Relaxed structures from a DFT study of an S vacancy near the interface of amorphous HfO2 on monolayer WS2

They can include metastable forms and reference structures, such as a clean host or a free molecule. Learned potentials proposed many of the starting structures, and made any amorphous part.

A periodic cell (H8Hf46O96S31W16, charge -4), relaxed in r2SCAN+rVV10:
197
Lattice="12.6808 0 0 0 10.9819 0 0 0 19.6542" pbc="T T T"
S 7.696 1.397 1.261
S 7.754 6.92 1.443
S 11.016 6.855 1.45
S 1.415 1.41 1.502
S 4.546 1.418 1.5
S 10.935 1.366 1.529
S 6.15 4.146 1.486
S 9.35 4.128 1.484
S 12.534 4.211 1.541
S 4.503 6.948 1.493
S 12.618 9.517 1.476
S 3.008 9.563 1.498
S 6.155 9.684 1.518
S 9.404 9.681 1.495
S 2.944 4.276 1.59
W 12.563 0.405 3.046
W 6.249 0.581 3.035
W 9.155 0.608 3.015
W 7.747 3.113 3.007
W 6.173 6.023 3.026
W 9.334 6.006 3.017
W 11.012 8.645 3.03
W 7.764 8.74 3.015
W 2.973 0.459 3.059
W 1.384 3.244 3.106
W 10.927 3.227 3.073
W 4.567 3.253 3.069
W 1.49 8.542 3.061
W 4.596 8.715 3.091
W 12.484 5.999 3.163
W 3.017 6.132 3.156
S 9.376 9.668 4.509
S 10.883 1.338 4.606
S 1.392 1.367 4.617
S 4.579 1.401 4.605
S 9.293 4.142 4.586
S 6.199 4.156 4.568
S 7.762 6.924 4.574
S 10.864 6.88 4.644
S 2.983 9.611 4.629
S 12.588 9.56 4.583
S 6.209 9.691 4.612
S 12.477 4.128 4.665
S 3.01 4.182 4.66
S 1.394 6.849 4.733
S 4.649 6.895 4.676
S 7.715 1.451 4.75
H 8.967 10.086 6.614
H 11.486 7.404 6.723
H 8.898 3.376 7.128
O 2.453 2.019 7.293
H 6.28 5.449 7.324
O 11.918 10.667 7.346
Hf 10.679 1.164 7.415
O 12.169 7.487 7.415
O 9.146 10.673 7.368
O 11.998 2.566 7.466
O 6.655 6.3 7.593
O 3.615 6.599 7.635
O 1.542 4.73 7.672
O 5.308 3.849 7.8
O 4.283 9.744 7.888
O 8.862 2.857 7.954
O 1.894 9.725 8.048
Hf 3.566 4.705 8.215
Hf 3.071 0.48 8.343
O 5.129 1.069 8.304
Hf 1.014 2.821 8.387
O 11.026 4.944 8.434
Hf 12.639 9.261 8.444
O 7.518 8.941 8.528
Hf 0.087 5.818 8.586
Hf 6.564 2.578 8.651
Hf 3.25 8.158 8.704
Hf 5.954 10.193 8.871
O 1.296 7.457 9.148
O 7.466 0.659 9.256
Hf 7.157 7.01 9.292
O 10.374 0.752 9.387
O 1.039 1.085 9.354
O 9.084 6.405 9.442
Hf 9.076 10.046 9.391
O 10.684 8.837 9.46
O 3.001 3.188 9.585
O 7.413 4.42 9.601
Hf 9.553 4.371 9.63
O 5.253 8.02 9.639
O 0.689 4.231 10.049
O 3.61 5.591 10.115
O 3.156 0.147 10.354
O 0.436 9.658 10.415
O 5.927 2.526 10.54
O 12.124 6.522 10.459
O 11.109 3.195 10.608
O 5.784 10.546 10.815
O 3.039 8.253 10.862
O 8.41 8.521 10.88
O 8.534 2.648 11
Hf 10.165 7.342 10.966
Hf 1.15 0.487 11.235
O 6.496 6.226 11.154
Hf 0.854 7.869 11.235
Hf 10.28 1.549 11.286
O 8.842 10.915 11.322
Hf 7.079 1.063 11.446
Hf 2.76 4.045 11.372
O 10.193 5.323 11.425
Hf 4.583 6.866 11.379
Hf 6.782 4.159 11.579
Hf 12.133 4.688 11.672
Hf 4.02 10.13 11.874
O 1.44 5.577 11.995
O 1.746 2.3 12.113
O 12.002 0.75 12.194
O 4.79 4.39 12.219
O 11.597 8.232 12.161
O 5.249 8.566 12.498
O 2.077 10.253 12.551
Hf 8.213 9.289 12.785
O 9.24 7.389 13.024
O 4.535 0.554 13.099
O 6.802 2.442 13.056
O 8.14 4.667 13.064
O 1.457 7.926 13.108
O 3.71 6.596 13.248
O 7.132 10.898 13.23
O 9.764 1.71 13.286
O 12.281 3.608 13.392
O 9.914 9.831 13.531
O 2.708 4.077 13.654
O 12.146 6.174 13.713
Hf 11.131 0.385 14.147
Hf 1.734 6.11 14.054
Hf 11.008 7.959 14.106
Hf 1.294 2.623 14.167
O 5.981 5.981 14.208
Hf 8.48 3 14.34
Hf 4.566 4.526 14.449
Hf 8.022 6.283 14.422
Hf 5.029 7.807 14.382
O 7.174 8.322 14.435
Hf 1.577 9.479 14.443
Hf 5.874 0.891 14.508
O 12.214 9.614 14.561
O 1.684 0.574 14.692
O 3.526 9.11 14.894
O 4.731 2.535 15.09
Hf 11.519 4.801 15.225
O 9.961 6.184 15.178
O 12.399 1.787 15.348
O 0.894 4.592 15.368
O 1.309 7.561 15.445
O 10.153 3.281 15.465
O 7.775 4.538 15.53
O 3.349 5.797 15.541
O 7.484 1.791 15.613
O 5.677 10.27 15.704
O 10.153 0.546 15.813
O 9.901 8.709 15.896
O 2.217 2.64 16.12
O 5.21 7.778 16.395
O 11.945 6.556 16.486
O 7.828 6.924 16.502
O 5.251 4.523 16.57
Hf 1.253 0.756 16.741
Hf 7.063 8.876 16.689
O 1.608 9.705 16.685
Hf 3.881 9.543 16.91
Hf 11.18 2.101 17.062
Hf 4.19 2.533 17.079
O 8.057 10.539 17.119
O 11.779 4.1 17.186
Hf 10.129 7.132 17.172
O 3.314 0.567 17.274
Hf 1.183 4.026 17.346
Hf 0.785 7.762 17.319
O 12.043 0.146 17.396
Hf 7.184 5.067 17.37
Hf 10.221 10.207 17.39
Hf 3.777 6.022 17.503
Hf 7.674 1.525 17.658
O 3.018 7.939 17.811
O 5.718 1.651 17.891
O 1.577 5.962 17.912
O 11.549 8.51 17.947
O 0.508 2.237 18.013
O 7.859 3.427 18.099
O 3.207 4.042 18.055
O 9.73 1.25 18.191
O 9.124 5.668 18.248
O 5.628 9.374 18.178
O 8.876 8.538 18.264
O 5.649 6.033 18.517
H 9.465 5.01 18.872
H 5.81 9.857 19.002
H 8.799 8.495 19.231
H 5.724 6.497 19.367

A periodic cell (H8Hf46O96S31W16, charge -2), relaxed in r2SCAN+rVV10:
197
Lattice="12.6808 0 0 0 10.9819 0 0 0 19.6542" pbc="T T T"
S 1.464 1.329 1.538
S 4.581 1.306 1.521
S 7.768 1.316 1.463
S 10.999 1.337 1.499
S 6.175 4.063 1.5
S 9.419 4.068 1.464
S 12.66 4.15 1.519
S 7.772 6.82 1.461
S 11.072 6.843 1.458
S 6.151 9.541 1.528
S 12.576 9.514 1.471
S 9.387 9.58 1.489
S 3.007 4.1 1.566
S 4.468 6.779 1.593
S 2.95 9.483 1.563
W 9.371 0.427 3.032
W 7.802 3.159 3.017
W 11.001 3.187 3.05
W 9.399 5.913 3.004
W 0.022 6.023 3.049
W 7.778 8.642 3.037
W 10.986 8.665 3.039
W 3.016 0.384 3.106
W 6.192 0.4 3.062
W 12.55 0.39 3.072
W 4.62 3.134 3.101
W 1.49 3.151 3.134
W 6.2 5.896 3.063
W 1.339 8.575 3.137
W 4.582 8.615 3.109
W 2.981 5.817 3.224
S 7.789 1.343 4.596
S 10.941 1.348 4.612
S 6.246 4.066 4.611
S 9.391 4.093 4.573
S 12.553 4.142 4.619
S 7.819 6.809 4.586
S 10.986 6.8 4.565
S 6.206 9.547 4.634
S 9.37 9.553 4.569
S 12.532 9.562 4.644
S 1.426 1.29 4.652
S 4.625 1.295 4.653
S 3.082 4.016 4.739
S 4.65 6.792 4.672
S 2.997 9.527 4.663
S 1.474 6.821 4.758
H 8.969 10.11 6.66
H 11.382 7.447 6.793
H 8.926 3.424 7.15
O 2.451 2.063 7.284
O 11.87 10.685 7.324
O 11.997 2.597 7.407
H 6.248 5.463 7.386
O 12.132 7.525 7.402
O 9.105 10.762 7.361
Hf 10.667 1.205 7.504
O 6.656 6.323 7.577
O 1.54 4.769 7.652
O 3.604 6.627 7.653
O 5.288 3.886 7.803
O 8.861 2.848 7.933
O 4.265 9.793 7.865
O 1.868 9.778 8.019
Hf 3.056 0.525 8.343
O 5.124 1.103 8.29
Hf 3.548 4.733 8.259
Hf 0.994 2.864 8.377
O 10.981 4.986 8.398
Hf 12.616 9.295 8.438
O 7.513 8.976 8.511
Hf 0.063 5.838 8.586
Hf 6.546 2.609 8.664
Hf 3.22 8.213 8.675
Hf 5.936 10.217 8.869
O 1.267 7.505 9.118
O 7.453 0.688 9.263
O 1.001 1.123 9.338
Hf 7.148 7.041 9.285
O 10.387 0.76 9.427
O 9.066 6.44 9.449
O 10.662 8.865 9.449
Hf 9.054 10.071 9.409
O 2.958 3.216 9.608
O 7.413 4.437 9.588
Hf 9.55 4.408 9.637
O 5.247 8.079 9.617
O 0.594 4.274 9.973
O 3.632 5.592 10.155
O 3.129 0.195 10.35
O 0.41 9.702 10.402
O 5.906 2.556 10.538
O 12.124 6.558 10.465
O 11.084 3.212 10.608
O 3.02 8.301 10.821
O 5.752 10.581 10.806
O 8.392 8.552 10.877
O 8.516 2.675 11.014
Hf 10.158 7.369 10.966
O 6.461 6.246 11.135
Hf 1.127 0.533 11.225
Hf 0.837 7.925 11.217
Hf 10.265 1.58 11.319
Hf 4.57 6.953 11.349
O 8.83 10.943 11.328
Hf 7.061 1.087 11.441
Hf 2.843 4.044 11.434
O 10.197 5.352 11.416
Hf 6.782 4.183 11.576
Hf 12.14 4.701 11.663
Hf 3.994 10.183 11.875
O 1.452 5.52 11.993
O 1.737 2.33 12.118
O 11.992 0.778 12.215
O 11.588 8.27 12.159
O 4.808 4.325 12.27
O 5.212 8.612 12.511
O 2.042 10.271 12.533
Hf 8.207 9.316 12.785
O 9.23 7.414 13.018
O 4.498 0.626 13.077
O 6.804 2.465 13.051
O 8.142 4.704 13.053
O 1.46 7.926 13.083
O 3.709 6.594 13.202
O 7.1 10.91 13.209
O 9.758 1.728 13.306
O 12.266 3.619 13.397
O 9.904 9.857 13.539
O 2.722 4.075 13.693
O 12.147 6.188 13.699
Hf 1.738 6.114 14.037
Hf 11.006 7.972 14.095
Hf 11.126 0.397 14.162
Hf 1.285 2.634 14.171
O 5.977 5.994 14.212
Hf 8.488 3.046 14.304
Hf 8.013 6.312 14.421
Hf 5.001 7.802 14.375
O 7.155 8.344 14.43
Hf 1.562 9.488 14.425
Hf 5.852 0.914 14.478
Hf 4.582 4.522 14.467
O 12.203 9.624 14.572
O 1.674 0.582 14.695
O 3.511 9.121 14.876
O 4.734 2.541 15.131
Hf 11.52 4.812 15.214
O 9.955 6.201 15.165
O 12.393 1.797 15.364
O 0.896 4.601 15.367
O 1.308 7.57 15.427
O 10.141 3.3 15.477
O 7.767 4.556 15.528
O 3.377 5.852 15.523
O 7.48 1.82 15.559
O 5.666 10.305 15.675
O 10.132 0.569 15.829
O 9.882 8.736 15.896
O 2.218 2.639 16.134
O 5.205 7.819 16.405
O 11.94 6.572 16.467
O 7.813 6.947 16.496
O 5.25 4.54 16.59
Hf 1.242 0.762 16.745
Hf 7.042 8.906 16.652
O 1.597 9.712 16.677
Hf 3.857 9.548 16.887
Hf 11.176 2.12 17.067
Hf 4.191 2.513 17.105
Hf 10.121 7.145 17.146
O 11.778 4.116 17.19
O 8.034 10.556 17.16
O 3.306 0.573 17.302
Hf 1.181 4.028 17.343
Hf 0.779 7.769 17.298
O 12.026 0.158 17.415
Hf 7.168 5.092 17.362
Hf 10.211 10.214 17.388
Hf 7.7 1.577 17.537
Hf 3.766 6.031 17.495
O 3.015 7.951 17.818
O 5.752 1.614 17.91
O 1.579 5.968 17.901
O 11.54 8.513 17.947
O 0.501 2.245 18.029
O 7.808 3.457 18.145
O 3.209 4.044 18.059
O 9.704 1.292 18.207
O 9.128 5.68 18.239
O 5.601 9.482 18.163
O 8.868 8.539 18.258
O 5.637 6.064 18.533
H 5.785 10.314 18.623
H 9.493 4.952 18.759
H 8.753 8.405 19.207
H 5.734 6.562 19.357

A periodic cell (H8Hf46O96S31W16, charge -1, net moment 1 μB), relaxed in r2SCAN+rVV10:
197
Lattice="12.6808 0 0 0 10.9819 0 0 0 19.6542" pbc="T T T"
S 1.415 1.335 1.536
S 4.54 1.338 1.514
S 7.733 1.322 1.465
S 10.958 1.324 1.507
S 6.127 4.082 1.478
S 9.36 4.064 1.475
S 12.574 4.11 1.517
S 7.734 6.825 1.463
S 11.041 6.783 1.5
S 2.975 9.527 1.537
S 12.604 9.501 1.517
S 6.134 9.565 1.526
S 9.377 9.566 1.5
S 2.922 4.139 1.558
S 4.441 6.844 1.556
W 9.333 0.423 3.037
W 7.742 3.166 3.018
W 6.14 5.913 3.042
W 9.342 5.904 3.02
W 7.747 8.646 3.038
W 10.979 8.622 3.039
W 2.986 0.413 3.1
W 6.152 0.425 3.061
W 12.521 0.389 3.081
W 1.399 3.164 3.125
W 4.563 3.179 3.074
W 10.938 3.169 3.062
W 2.879 5.94 3.136
W 12.598 5.876 3.132
W 4.557 8.661 3.11
W 1.463 8.613 3.158
S 4.582 1.349 4.642
S 7.746 1.35 4.599
S 10.896 1.325 4.619
S 6.176 4.09 4.597
S 9.321 4.086 4.588
S 4.568 6.803 4.646
S 7.752 6.816 4.585
S 10.912 6.799 4.599
S 9.357 9.54 4.559
S 12.514 9.541 4.636
S 6.187 9.573 4.637
S 1.387 1.306 4.655
S 3.007 4.103 4.68
S 12.483 4.084 4.674
S 3.001 9.58 4.695
S 1.392 6.833 4.75
H 8.986 10.102 6.676
H 11.294 7.452 6.9
H 8.953 3.424 7.158
O 2.459 2.063 7.264
O 11.87 10.678 7.305
O 12.014 2.59 7.379
H 6.255 5.455 7.41
O 12.118 7.527 7.401
O 9.111 10.773 7.358
Hf 10.678 1.204 7.531
O 1.553 4.774 7.639
O 6.666 6.322 7.567
O 3.61 6.633 7.648
O 5.294 3.889 7.797
O 8.883 2.837 7.932
O 4.275 9.8 7.851
O 1.876 9.785 8.001
Hf 3.066 0.533 8.34
O 5.134 1.107 8.282
Hf 3.558 4.739 8.273
Hf 1.003 2.867 8.368
O 10.985 4.991 8.38
Hf 12.623 9.3 8.434
O 7.525 8.978 8.503
Hf 0.071 5.837 8.587
Hf 6.554 2.61 8.667
Hf 3.227 8.223 8.666
Hf 5.945 10.219 8.867
O 1.272 7.515 9.1
O 7.463 0.69 9.262
O 1.009 1.125 9.326
Hf 7.161 7.042 9.28
O 10.41 0.748 9.441
O 9.078 6.445 9.444
O 10.67 8.864 9.441
Hf 9.061 10.069 9.416
O 2.957 3.215 9.604
O 7.427 4.436 9.58
Hf 9.564 4.412 9.633
O 5.259 8.088 9.606
O 0.582 4.275 9.949
O 3.656 5.584 10.162
O 3.136 0.198 10.345
O 0.417 9.709 10.393
O 5.913 2.559 10.536
O 12.142 6.559 10.465
O 11.091 3.211 10.603
O 3.027 8.305 10.806
O 5.759 10.584 10.802
O 8.403 8.554 10.873
O 8.524 2.676 11.017
Hf 10.171 7.369 10.964
O 6.469 6.246 11.128
Hf 1.135 0.539 11.219
Hf 0.847 7.936 11.209
Hf 10.274 1.583 11.328
Hf 4.582 6.969 11.339
O 8.839 10.944 11.33
Hf 7.069 1.087 11.442
Hf 2.879 4.032 11.446
O 10.211 5.353 11.408
Hf 6.8 4.184 11.574
Hf 12.156 4.697 11.659
Hf 4.004 10.194 11.877
O 1.473 5.493 11.987
O 1.752 2.329 12.115
O 12.005 0.78 12.217
O 11.601 8.277 12.155
O 4.832 4.307 12.283
O 5.217 8.618 12.509
O 2.048 10.27 12.524
Hf 8.223 9.318 12.783
O 9.245 7.416 13.015
O 4.509 0.641 13.072
O 6.82 2.464 13.052
O 8.157 4.705 13.051
O 1.475 7.92 13.072
O 3.725 6.588 13.189
O 7.108 10.907 13.205
O 9.772 1.726 13.311
O 12.277 3.612 13.394
O 9.92 9.857 13.541
O 2.744 4.066 13.696
O 12.16 6.182 13.683
Hf 1.757 6.108 14.026
Hf 11.024 7.969 14.09
Hf 11.143 0.393 14.162
Hf 1.3 2.63 14.168
O 5.991 5.991 14.216
Hf 8.503 3.047 14.302
Hf 8.027 6.313 14.416
Hf 5.011 7.795 14.368
O 7.165 8.346 14.424
Hf 1.577 9.485 14.416
Hf 5.866 0.918 14.473
Hf 4.603 4.513 14.467
O 12.219 9.618 14.577
O 1.688 0.579 14.694
O 3.529 9.127 14.868
O 4.754 2.541 15.143
Hf 11.535 4.811 15.202
O 9.967 6.198 15.159
O 12.411 1.795 15.369
O 0.911 4.6 15.358
O 1.338 7.566 15.416
O 10.155 3.3 15.48
O 7.782 4.557 15.529
O 3.398 5.849 15.516
O 7.493 1.822 15.558
O 5.682 10.316 15.679
O 10.149 0.571 15.832
O 9.89 8.74 15.897
O 2.237 2.637 16.135
O 11.954 6.588 16.438
O 5.221 7.825 16.398
O 7.827 6.953 16.495
O 5.263 4.538 16.611
Hf 7.059 8.915 16.632
Hf 1.255 0.761 16.743
O 1.613 9.71 16.673
Hf 3.873 9.548 16.878
Hf 11.191 2.124 17.064
Hf 4.207 2.508 17.113
Hf 10.134 7.144 17.136
O 11.795 4.125 17.186
O 8.049 10.561 17.171
O 3.319 0.572 17.311
Hf 1.198 4.028 17.331
Hf 0.794 7.769 17.282
O 12.04 0.159 17.424
Hf 7.179 5.097 17.354
Hf 10.225 10.215 17.382
Hf 7.717 1.586 17.531
Hf 3.78 6.031 17.486
O 3.035 7.952 17.822
O 5.77 1.611 17.926
O 1.59 5.969 17.896
O 0.516 2.251 18.032
O 11.556 8.504 17.956
O 3.223 4.043 18.071
O 9.718 1.302 18.213
O 7.815 3.465 18.157
O 9.142 5.687 18.246
O 5.621 9.486 18.162
O 8.89 8.539 18.259
O 5.651 6.095 18.536
H 5.807 10.345 18.57
H 9.514 4.928 18.712
H 5.803 6.778 19.2
H 8.77 8.398 19.206

A periodic cell (H8Hf46O96S31W16), relaxed in r2SCAN+rVV10:
197
Lattice="12.6808 0 0 0 10.9819 0 0 0 19.6542" pbc="T T T"
S 1.419 1.287 1.534
S 4.545 1.272 1.524
S 7.734 1.259 1.478
S 10.957 1.27 1.508
S 6.132 4.021 1.489
S 9.359 4.008 1.475
S 12.577 4.082 1.534
S 7.735 6.765 1.482
S 11.028 6.753 1.502
S 12.58 9.44 1.518
S 6.132 9.494 1.543
S 9.37 9.507 1.52
S 2.946 4.089 1.579
S 4.462 6.773 1.575
S 2.966 9.448 1.558
W 9.338 0.367 3.049
W 7.747 3.106 3.027
W 9.35 5.846 3.025
W 2.98 0.349 3.103
W 12.526 0.335 3.077
W 6.151 0.358 3.074
W 1.41 3.12 3.127
W 4.571 3.112 3.089
W 10.943 3.121 3.06
W 6.15 5.847 3.061
W 12.591 5.884 3.128
W 1.421 8.507 3.139
W 4.555 8.582 3.128
W 7.748 8.582 3.06
W 10.974 8.569 3.06
W 2.93 5.88 3.178
S 7.748 1.289 4.608
S 10.909 1.279 4.616
S 6.185 4.02 4.615
S 9.332 4.025 4.593
S 7.765 6.75 4.604
S 10.923 6.733 4.614
S 9.355 9.49 4.583
S 12.537 9.483 4.642
S 1.388 1.255 4.655
S 4.577 1.274 4.653
S 3.014 4.031 4.701
S 12.492 4.053 4.663
S 4.589 6.738 4.683
S 2.967 9.496 4.686
S 6.182 9.509 4.653
S 1.406 6.763 4.768
H 8.991 10.11 6.695
H 11.179 7.461 7.058
O 2.447 2.065 7.239
H 8.976 3.436 7.168
O 12.019 2.596 7.346
O 11.862 10.676 7.279
H 6.254 5.467 7.429
O 12.077 7.538 7.404
O 9.108 10.802 7.356
Hf 10.684 1.211 7.554
O 1.554 4.79 7.623
O 6.665 6.34 7.558
O 3.601 6.655 7.631
O 5.29 3.91 7.789
O 4.272 9.821 7.835
O 8.896 2.842 7.934
O 1.872 9.804 7.986
Hf 3.063 0.55 8.336
O 5.131 1.125 8.274
Hf 3.558 4.762 8.277
Hf 1.001 2.881 8.354
O 10.982 5.005 8.366
Hf 12.619 9.313 8.435
O 7.524 8.999 8.495
Hf 0.07 5.848 8.588
Hf 6.551 2.627 8.669
Hf 3.224 8.244 8.658
Hf 5.941 10.237 8.864
O 1.265 7.537 9.079
O 7.462 0.709 9.259
O 1.001 1.142 9.316
Hf 7.16 7.063 9.277
O 9.078 6.463 9.437
O 10.664 8.877 9.433
Hf 9.056 10.085 9.422
O 10.428 0.749 9.453
O 2.95 3.229 9.589
Hf 9.563 4.429 9.631
O 7.427 4.451 9.572
O 5.256 8.11 9.596
O 0.575 4.289 9.934
O 3.657 5.598 10.158
O 3.131 0.213 10.338
O 0.413 9.726 10.387
O 5.908 2.579 10.534
O 12.143 6.574 10.461
O 11.089 3.224 10.596
O 3.022 8.319 10.796
O 5.755 10.604 10.798
O 8.4 8.57 10.869
O 8.521 2.694 11.017
Hf 10.17 7.384 10.962
O 6.465 6.264 11.119
Hf 1.13 0.557 11.213
Hf 0.847 7.952 11.204
Hf 10.272 1.602 11.335
Hf 4.579 6.99 11.334
O 8.836 10.963 11.33
Hf 7.064 1.106 11.442
Hf 2.882 4.041 11.443
O 10.211 5.368 11.403
Hf 6.8 4.203 11.571
Hf 12.157 4.71 11.655
Hf 4.001 10.217 11.875
O 1.475 5.502 11.978
O 1.75 2.346 12.107
O 11.6 8.295 12.15
O 12.005 0.798 12.22
O 4.833 4.324 12.281
O 5.211 8.637 12.503
O 2.044 10.289 12.519
Hf 8.225 9.338 12.781
O 9.245 7.434 13.01
O 4.508 0.667 13.065
O 6.819 2.484 13.051
O 8.155 4.726 13.05
O 1.474 7.935 13.065
O 3.725 6.604 13.185
O 7.105 10.924 13.203
O 9.772 1.743 13.315
O 12.275 3.625 13.39
O 9.921 9.875 13.541
O 2.745 4.079 13.691
O 12.161 6.197 13.673
Hf 1.757 6.122 14.017
Hf 11.026 7.986 14.084
Hf 11.146 0.408 14.163
Hf 1.301 2.644 14.164
O 5.99 6.008 14.219
Hf 8.504 3.068 14.3
Hf 8.026 6.333 14.413
Hf 5.01 7.812 14.362
O 7.164 8.367 14.42
Hf 1.579 9.502 14.41
Hf 5.865 0.94 14.467
Hf 4.603 4.527 14.461
O 12.22 9.633 14.58
O 1.689 0.596 14.693
O 3.533 9.15 14.863
O 4.758 2.562 15.148
Hf 11.535 4.829 15.194
O 9.966 6.217 15.154
O 12.415 1.813 15.372
O 0.911 4.615 15.351
O 1.35 7.582 15.409
O 10.155 3.32 15.482
O 7.784 4.577 15.532
O 3.397 5.858 15.514
O 7.492 1.844 15.554
O 5.685 10.344 15.683
O 10.15 0.593 15.835
O 9.884 8.763 15.898
O 2.241 2.655 16.134
O 11.955 6.614 16.421
O 5.223 7.848 16.394
O 7.826 6.976 16.495
O 5.263 4.555 16.628
Hf 7.063 8.943 16.617
Hf 1.257 0.778 16.742
O 1.616 9.727 16.671
Hf 3.874 9.566 16.873
Hf 11.193 2.146 17.063
Hf 4.209 2.526 17.117
Hf 10.134 7.162 17.127
O 11.796 4.148 17.186
O 8.051 10.584 17.184
O 3.32 0.589 17.32
Hf 1.199 4.046 17.322
Hf 0.795 7.786 17.27
O 12.041 0.179 17.434
Hf 7.175 5.122 17.351
Hf 10.227 10.234 17.377
Hf 7.72 1.613 17.523
Hf 3.78 6.046 17.478
O 3.043 7.97 17.828
O 5.774 1.628 17.938
O 1.589 5.987 17.896
O 0.521 2.273 18.038
O 11.559 8.516 17.96
O 3.223 4.06 18.083
O 9.718 1.334 18.22
O 7.805 3.492 18.17
O 5.627 9.506 18.166
O 9.149 5.708 18.253
O 8.895 8.555 18.262
O 5.652 6.15 18.544
H 5.816 10.382 18.536
H 9.525 4.916 18.655
H 5.818 6.955 19.048
H 8.778 8.4 19.205

A periodic cell (H8Hf46O96S31W16, charge +1, net moment 1 μB), relaxed in r2SCAN+rVV10:
197
Lattice="12.6808 0 0 0 10.9819 0 0 0 19.6542" pbc="T T T"
S 1.424 1.302 1.538
S 4.549 1.286 1.534
S 7.736 1.277 1.485
S 10.958 1.285 1.512
S 6.135 4.039 1.498
S 9.359 4.026 1.482
S 12.582 4.099 1.54
S 7.738 6.781 1.489
S 11.032 6.769 1.508
S 12.585 9.449 1.522
S 6.134 9.508 1.549
S 9.374 9.523 1.52
S 2.95 4.107 1.588
S 4.467 6.786 1.585
S 2.969 9.459 1.569
W 9.34 0.382 3.047
W 7.749 3.124 3.029
W 9.352 5.865 3.027
W 12.526 0.35 3.074
W 2.982 0.364 3.109
W 6.156 0.371 3.078
W 1.412 3.135 3.131
W 4.572 3.127 3.093
W 10.946 3.137 3.058
W 6.154 5.864 3.067
W 12.592 5.9 3.133
W 1.422 8.517 3.144
W 4.556 8.594 3.135
W 7.753 8.601 3.061
W 10.977 8.584 3.061
W 2.935 5.894 3.185
S 7.756 1.304 4.608
S 10.914 1.294 4.61
S 6.189 4.035 4.617
S 9.337 4.042 4.591
S 10.926 6.75 4.616
S 7.769 6.768 4.605
S 9.361 9.509 4.582
S 12.538 9.5 4.643
S 1.39 1.272 4.653
S 4.581 1.289 4.652
S 3.016 4.042 4.704
S 12.493 4.066 4.664
S 4.594 6.752 4.69
S 2.968 9.509 4.689
S 6.187 9.524 4.654
S 1.408 6.775 4.774
H 9.021 10.102 6.715
H 11.119 7.453 7.148
O 2.44 2.05 7.213
H 9.003 3.437 7.183
O 12.025 2.587 7.316
O 11.846 10.664 7.26
H 6.264 5.461 7.437
O 12.048 7.533 7.4
O 9.103 10.818 7.355
O 6.68 6.336 7.542
Hf 10.687 1.21 7.583
O 1.555 4.787 7.609
O 3.599 6.655 7.615
O 5.289 3.908 7.778
O 4.27 9.819 7.826
O 8.913 2.826 7.934
O 1.866 9.802 7.968
Hf 3.059 0.546 8.333
O 5.129 1.121 8.266
Hf 1 2.878 8.344
Hf 3.559 4.762 8.278
O 10.975 5 8.356
Hf 12.612 9.308 8.43
O 7.525 8.998 8.489
Hf 0.066 5.842 8.586
Hf 3.219 8.243 8.65
Hf 6.547 2.621 8.673
Hf 5.938 10.233 8.864
O 1.257 7.538 9.062
O 7.46 0.707 9.261
O 0.993 1.14 9.305
Hf 7.162 7.061 9.272
O 9.076 6.459 9.436
O 10.658 8.871 9.425
Hf 9.052 10.081 9.431
O 10.443 0.733 9.471
O 2.942 3.221 9.573
O 7.429 4.439 9.565
Hf 9.564 4.425 9.633
O 5.255 8.107 9.586
O 0.563 4.283 9.916
O 3.661 5.588 10.154
O 3.124 0.208 10.333
O 0.407 9.725 10.377
O 5.903 2.575 10.534
O 12.146 6.57 10.459
O 11.086 3.216 10.595
O 3.017 8.312 10.783
O 5.75 10.601 10.795
O 8.398 8.567 10.867
O 8.518 2.689 11.024
Hf 10.17 7.378 10.964
O 6.463 6.257 11.109
Hf 1.123 0.553 11.207
Hf 0.844 7.953 11.198
Hf 10.27 1.6 11.349
Hf 4.577 6.99 11.327
O 8.834 10.96 11.335
Hf 7.059 1.101 11.446
Hf 2.89 4.026 11.442
O 10.213 5.363 11.401
Hf 6.802 4.199 11.57
Hf 12.159 4.701 11.654
Hf 3.997 10.216 11.875
O 1.48 5.479 11.971
O 1.748 2.34 12.101
O 11.599 8.293 12.149
O 12.005 0.791 12.229
O 4.836 4.312 12.282
O 5.204 8.632 12.5
O 2.036 10.282 12.512
Hf 8.226 9.333 12.783
O 9.244 7.429 13.01
O 4.504 0.666 13.063
O 6.816 2.479 13.056
O 8.154 4.72 13.053
O 1.472 7.925 13.058
O 3.725 6.595 13.177
O 7.1 10.916 13.204
O 9.771 1.735 13.326
O 12.272 3.614 13.389
O 9.921 9.868 13.549
O 2.749 4.065 13.688
O 12.159 6.185 13.659
Hf 1.76 6.112 14.009
Hf 11.03 7.976 14.083
Hf 11.146 0.399 14.171
Hf 1.3 2.635 14.161
O 5.989 5.998 14.221
Hf 8.503 3.064 14.303
Hf 8.024 6.327 14.412
Hf 5.006 7.801 14.358
O 7.161 8.362 14.418
Hf 1.581 9.494 14.405
Hf 5.863 0.937 14.466
Hf 4.606 4.513 14.457
O 12.22 9.621 14.59
O 1.688 0.589 14.694
O 3.538 9.152 14.858
O 4.76 2.557 15.157
Hf 11.536 4.822 15.184
O 9.963 6.209 15.153
O 0.911 4.608 15.344
O 12.416 1.807 15.38
O 1.367 7.574 15.402
O 10.154 3.315 15.488
O 7.783 4.572 15.54
O 3.401 5.848 15.508
O 7.491 1.838 15.558
O 5.689 10.349 15.697
O 10.15 0.589 15.848
O 9.87 8.764 15.909
O 2.243 2.647 16.137
O 11.954 6.628 16.393
O 5.226 7.846 16.39
O 7.822 6.972 16.498
O 5.262 4.549 16.643
Hf 7.069 8.944 16.607
Hf 1.256 0.772 16.743
O 1.619 9.72 16.669
Hf 3.877 9.561 16.87
Hf 11.193 2.146 17.065
Hf 4.208 2.518 17.124
Hf 10.132 7.155 17.121
O 11.796 4.153 17.186
O 8.051 10.582 17.212
O 3.319 0.583 17.33
Hf 1.199 4.042 17.316
Hf 0.796 7.782 17.258
O 12.042 0.175 17.448
Hf 7.166 5.122 17.351
Hf 10.227 10.228 17.385
Hf 7.72 1.615 17.524
Hf 3.778 6.04 17.472
O 3.049 7.965 17.833
O 1.586 5.984 17.892
O 5.777 1.628 17.957
O 0.52 2.273 18.045
O 11.561 8.503 17.968
O 3.22 4.054 18.095
O 9.719 1.341 18.236
O 7.797 3.496 18.188
O 5.633 9.489 18.174
O 9.149 5.711 18.269
O 8.898 8.544 18.274
H 5.829 10.373 18.526
H 9.528 4.893 18.612
O 5.646 6.174 18.557
H 5.806 7.047 18.939
H 8.767 8.335 19.203
